Relaxed point defects in Sn2MgO5 (Cmcm)

Each is one defect in a periodic cell, named by the atoms that it adds and removes. Nearby atoms may have rearranged, and its site needn't be the most stable one. Unless it was free, the lattice is the bulk crystal's, which may come from another functional.

One interstitial Mg atom (Mg21O100Sn40, charge +2), relaxed in r2SCAN:
161
Lattice="7.8833 0 10.2142 -7.8833 -10.3188 0 3.9417 -10.3188 -10.2142" pbc="T T T"
O -1.971 -18.647 -9.527
O 4.267 -10.834 -8.957
O -3.941 -18.311 -7.662
Mg -1.973 -17.385 -7.659
O 1.902 -13.152 -7.658
Mg 3.742 -12.359 -7.658
Mg -0.054 -12.252 -7.661
O 4.271 -10.834 -6.362
O -1.972 -16.014 -6.273
O 1.962 -16.017 -6.276
O 0.003 -10.854 -6.289
Sn 0.013 -19.198 -5.777
O -1.97 -18.646 -5.796
Sn -1.984 -14.076 -5.785
Sn 1.931 -14.091 -5.772
O -0.019 -13.47 -5.75
O 3.927 -13.454 -5.821
Sn -0.016 -8.92 -5.795
Sn 3.929 -8.882 -5.778
O 1.965 -8.33 -5.788
O 1.983 -12.297 -4.506
O -0.004 -7.165 -4.451
O 0.003 -17.49 -4.442
Sn -1.973 -16.866 -4.412
Sn 1.983 -16.873 -4.412
O -1.979 -12.319 -4.436
O 5.918 -12.345 -4.435
Sn -0.011 -11.706 -4.423
Sn 3.956 -11.736 -4.432
O 3.94 -7.176 -4.446
Sn 1.959 -6.557 -4.419
O 3.871 -9.808 -3.971
O 7.96 -9.808 -3.971
O -1.979 -14.939 -3.924
O 1.974 -14.935 -3.917
O -0.005 -9.777 -3.931
O 1.977 -4.629 -3.925
Mg 0.009 -18.713 -2.561
O 1.973 -17.821 -2.554
Mg -5.912 -13.547 -2.567
Mg -1.971 -13.533 -2.562
O 3.938 -12.652 -2.57
O 7.91 -12.651 -2.559
O 0 -12.644 -2.553
Mg 0.005 -8.381 -2.554
Mg 3.922 -8.388 -2.562
O 1.966 -7.489 -2.553
O 5.912 -7.513 -2.566
Mg 1.971 -13.535 -2.537
Mg 5.911 -13.544 -2.544
O -3.939 -12.651 -2.536
O -1.968 -7.493 -2.549
O -1.972 -14.938 -1.19
O 1.981 -14.947 -1.18
O 5.908 -14.943 -1.185
O 0.01 -9.772 -1.172
O 3.941 -9.779 -1.191
O 7.873 -9.787 -1.189
O -1.966 -4.617 -1.181
O 1.961 -4.609 -1.168
O -3.869 -9.806 -1.135
O -0.002 -17.49 -0.67
O 3.94 -17.497 -0.663
Sn 1.96 -16.875 -0.688
Sn 5.911 -16.869 -0.695
O -5.918 -12.342 -0.67
O 1.978 -12.323 -0.672
O 5.909 -12.325 -0.684
Sn -3.955 -11.735 -0.675
Sn 0.013 -11.703 -0.681
Sn 3.941 -11.709 -0.688
Sn 7.875 -11.713 -0.683
O -3.94 -7.171 -0.661
O 3.939 -7.155 -0.673
Sn -1.959 -6.557 -0.69
Sn 5.908 -6.562 -0.694
Sn 1.974 -6.546 -0.68
Sn 0.01 -1.418 -0.673
O -1.982 -12.295 -0.603
O 0.003 -7.155 -0.649
O 0.02 -13.468 0.644
O 7.864 -13.472 0.643
Sn 3.928 -19.201 0.671
Sn -1.931 -14.093 0.665
Sn 1.984 -14.085 0.681
Sn 5.899 -14.08 0.678
O 3.943 -13.466 0.654
Sn -3.928 -8.88 0.672
Sn 0.017 -8.915 0.69
Sn 3.94 -8.917 0.679
Sn 7.866 -8.921 0.679
O -1.964 -8.325 0.681
O 1.978 -8.286 0.665
O 5.905 -8.308 0.651
O 9.846 -8.332 0.675
Sn -2.01 -3.775 0.674
Sn 1.971 -3.743 0.684
O -0.018 -3.135 0.72
O 3.957 -3.131 0.714
O 1.975 -16.022 1.173
O 5.909 -16.017 1.167
O 7.886 -10.853 1.176
O 0.001 -10.849 1.184
O 3.941 -10.849 1.173
O -1.984 -5.7 1.175
O 1.977 -5.66 1.194
O 5.918 -5.695 1.171
O -4.27 -10.832 1.255
O 7.869 -7.983 2.55
Mg 5.903 -7.096 2.55
O 1.979 -13.152 2.554
O -1.901 -13.147 2.55
O 5.904 -13.149 2.552
Mg 0.054 -12.251 2.554
Mg 3.938 -12.246 2.553
O -3.94 -7.989 2.555
O 0.012 -7.973 2.557
O 3.942 -7.98 2.553
Mg -1.944 -7.095 2.556
Mg 1.984 -7.085 2.553
Mg 9.823 -7.095 2.553
O 1.971 -2.656 2.554
Mg 4.143 -2.038 2.551
Mg 1.971 -0.547 2.554
O 1.977 -16.022 3.933
O -4.267 -10.831 3.851
O 0 -10.847 3.929
O 3.931 -10.85 3.934
O 1.971 -5.664 3.917
O 5.913 -5.695 3.928
Sn 1.984 -14.088 4.427
Sn 0.017 -8.915 4.426
Sn 3.939 -8.918 4.426
O -1.963 -8.325 4.433
O 1.976 -8.288 4.445
Sn 5.951 -3.774 4.432
Sn 1.972 -3.747 4.425
O 3.958 -3.133 4.389
O 0.02 -13.469 4.462
O 3.939 -13.465 4.452
O 5.904 -8.309 4.45
O 5.901 -1.977 5.701
O 1.973 -12.327 5.793
Sn 0.01 -11.711 5.787
Sn 3.938 -11.709 5.795
O 0.004 -7.161 5.769
O 3.94 -7.157 5.78
Sn 1.975 -6.553 5.791
Sn 5.909 -6.561 5.791
Sn 3.932 -1.417 5.779
O 0.016 -9.782 6.293
O 3.926 -9.779 6.297
O 1.974 -4.615 6.278
O 5.909 -4.62 6.287
Mg -0.006 -8.394 7.669
Mg 3.953 -8.389 7.668
O 1.969 -7.506 7.668
Mg 5.914 -3.224 7.658
O 7.856 -2.33 7.664
O -0.073 -9.81 9.077
O 5.925 -1.98 9.62

Sn in place of one Mg atom (Mg19O100Sn41, charge +2), relaxed in r2SCAN:
160
Lattice="7.8833 0 10.2142 -7.8833 -10.3188 0 3.9417 -10.3188 -10.2142" pbc="T T T"
O -1.971 -18.621 -9.555
O 3.941 -10.85 -9.036
O -3.941 -18.289 -7.661
Mg -1.966 -17.414 -7.662
O 1.984 -13.135 -7.665
Mg 3.954 -12.251 -7.668
Mg 0.081 -12.223 -7.663
O -1.966 -16.003 -6.282
O 1.968 -16.016 -6.295
O -0.018 -10.844 -6.284
O 3.935 -10.843 -6.299
Sn -0.001 -19.239 -5.795
O -1.972 -18.622 -5.769
Sn 1.982 -14.088 -5.804
O 0 -13.457 -5.804
O 3.944 -13.469 -5.774
Sn 0.004 -8.908 -5.789
Sn 3.944 -8.916 -5.793
O 1.974 -8.303 -5.767
Sn -1.925 -14.102 -5.739
O -1.987 -12.329 -4.463
O 1.966 -12.327 -4.454
Sn 3.942 -11.717 -4.455
O -0.003 -17.48 -4.444
Sn -1.969 -16.894 -4.418
Sn 1.967 -16.88 -4.433
O 5.908 -12.323 -4.44
Sn 0.009 -11.701 -4.424
O 0.002 -7.16 -4.445
O 3.943 -7.163 -4.442
Sn 1.975 -6.573 -4.415
O -1.987 -14.953 -3.903
O 1.95 -14.944 -3.945
O -0.012 -9.776 -3.928
O 3.936 -9.791 -3.924
O 7.88 -9.78 -3.93
O 1.993 -4.633 -3.903
Mg 0.002 -18.698 -2.56
O 1.971 -17.816 -2.56
Mg 1.96 -13.551 -2.586
Mg 5.921 -13.544 -2.582
O 3.934 -12.667 -2.574
O 0 -12.646 -2.553
Mg -0.003 -8.375 -2.551
Mg 3.943 -8.375 -2.561
O -1.97 -7.492 -2.554
Mg -5.922 -13.544 -2.524
Mg -1.959 -13.547 -2.525
O -3.935 -12.667 -2.532
O 7.87 -12.649 -2.543
O 1.974 -7.5 -2.547
O 5.91 -7.497 -2.545
O 1.984 -14.951 -1.204
O 5.89 -14.952 -1.204
O -1.946 -14.937 -1.164
O -3.939 -9.792 -1.185
O 0.015 -9.778 -1.18
O 3.943 -9.77 -1.152
O 7.871 -9.772 -1.178
O -1.986 -4.619 -1.181
O 1.969 -4.623 -1.171
Sn 3.939 -11.704 -0.769
O 0.002 -17.479 -0.658
O 3.943 -17.477 -0.662
Sn 1.976 -16.893 -0.695
Sn 5.911 -16.893 -0.692
O -5.91 -12.323 -0.666
O -1.966 -12.325 -0.652
Sn -3.944 -11.715 -0.652
Sn -0.008 -11.701 -0.682
Sn 7.892 -11.7 -0.69
O -3.943 -7.163 -0.669
O -0.001 -7.164 -0.66
O 3.943 -7.154 -0.663
Sn -1.973 -6.553 -0.682
Sn 1.962 -6.55 -0.686
Sn 5.923 -6.551 -0.685
Sn 0.004 -1.391 -0.682
O 1.988 -12.33 -0.642
O 5.889 -12.326 -0.639
Sn 1.925 -14.102 0.631
Sn 5.958 -14.1 0.629
Sn 3.944 -19.237 0.687
Sn -1.983 -14.084 0.697
O -0.001 -13.459 0.699
O 3.94 -13.486 0.745
O 7.884 -13.456 0.692
Sn -3.942 -8.915 0.682
Sn -0.007 -8.909 0.682
Sn 3.942 -8.856 0.673
Sn 7.889 -8.91 0.683
O -1.974 -8.31 0.657
O 1.973 -8.319 0.668
O 5.912 -8.316 0.67
O 9.857 -8.303 0.664
Sn -1.957 -3.761 0.679
Sn 1.968 -3.764 0.69
O 3.939 -3.152 0.666
O 0.004 -3.149 0.656
O 1.962 -16.004 1.173
O 5.923 -16.002 1.174
O 3.938 -10.862 1.164
O -3.939 -10.843 1.191
O 0.02 -10.846 1.178
O 7.865 -10.846 1.174
O -1.974 -5.691 1.177
O 1.974 -5.7 1.178
O 5.911 -5.698 1.182
Mg -1.978 -7.097 2.548
O -1.984 -13.136 2.559
O 2.012 -13.093 2.555
O 5.872 -13.092 2.553
Sn 3.942 -12.297 2.554
Mg -0.08 -12.223 2.556
O -3.946 -7.978 2.552
O -0.003 -7.982 2.553
O 3.944 -7.993 2.555
O 7.888 -7.976 2.555
Mg 1.947 -7.09 2.554
Mg 5.934 -7.087 2.56
Mg 9.859 -7.093 2.553
O 1.97 -2.823 2.554
Mg 3.926 -1.932 2.561
O 1.964 -16.002 3.933
O -3.945 -10.853 3.93
O 3.947 -10.861 3.945
O 0.02 -10.849 3.934
O 1.974 -5.7 3.93
O 5.913 -5.691 3.937
O 0 -13.459 4.415
O 3.944 -13.485 4.363
Sn -0.006 -8.912 4.424
Sn 3.944 -8.855 4.438
O -1.974 -8.313 4.444
O 1.974 -8.32 4.438
O 5.912 -8.312 4.44
Sn 1.971 -3.764 4.418
Sn 5.897 -3.757 4.43
Sn 1.927 -14.099 4.478
O 3.936 -3.151 4.452
O 1.995 -12.328 5.748
Sn -0.008 -11.701 5.798
O -0.002 -7.165 5.763
O 3.943 -7.153 5.774
Sn 1.961 -6.551 5.794
Sn 5.921 -6.542 5.803
O 5.913 -2.002 5.769
Sn 3.936 -1.391 5.79
Sn 3.944 -11.703 5.878
O 0.017 -9.776 6.286
O 3.948 -9.769 6.261
O 1.967 -4.623 6.279
O 5.932 -4.611 6.29
Mg -0.001 -8.38 7.66
Mg 3.944 -8.371 7.671
O 1.971 -7.5 7.653
Mg 5.912 -3.213 7.664
O 7.896 -2.33 7.651
O -0.004 -9.777 9.037
O 5.912 -2.003 9.552
